Relaxed surfaces of CsSe4Zr18S12 (Cmmm)

Miller indices refer to the conventional cell with roughly a = 7.0 Å, b = 7.0 Å, c = 30.2 Å. A slab's termination, or an adsorbate's site, needn't be the most stable one. Unless it was free, the lattice is the bulk crystal's, which may come from another functional.

A (001) slab (1 Cs, 12 S, 4 Se and 18 Zr atoms), relaxed in r2SCAN with the first 22 atoms held:
35
Lattice="4.9603 0 0 -0.0264 4.9602 0 0 0 43.0698" pbc="T T F"
S 2.48 0 14.325
S -0.013 2.48 14.325
Zr 0 0 15.283
Zr 2.467 2.48 15.283
S 1.233 1.24 17.294
S 3.701 3.72 17.294
Zr 3.713 1.24 18.177
Zr 1.22 3.72 18.177
Zr 1.233 1.24 20.104
Zr 3.701 3.721 20.104
Zr 3.713 1.24 22.03
Zr 1.22 3.72 22.03
S 1.233 1.24 22.913
S 3.701 3.72 22.913
Zr 0 0 24.924
Zr 2.467 2.48 24.925
S 2.48 0 25.883
S -0.013 2.48 25.883
Zr 3.714 1.239 27.878
Zr 1.219 3.721 27.878
S 1.236 1.243 28.847
S 3.698 3.717 28.847
Se 2.48 0 8.23
Se -0.013 2.48 8.23
Zr 0 0 9.383
Zr 2.467 2.48 9.383
S 1.233 1.24 11.352
S 3.701 3.72 11.352
Zr 3.714 1.24 12.327
Zr 1.22 3.72 12.327
Zr 0 0 30.775
Zr 2.467 2.48 30.812
Se 2.48 0 32.034
Se -0.013 2.48 32.034
Cs 0 0 34.762
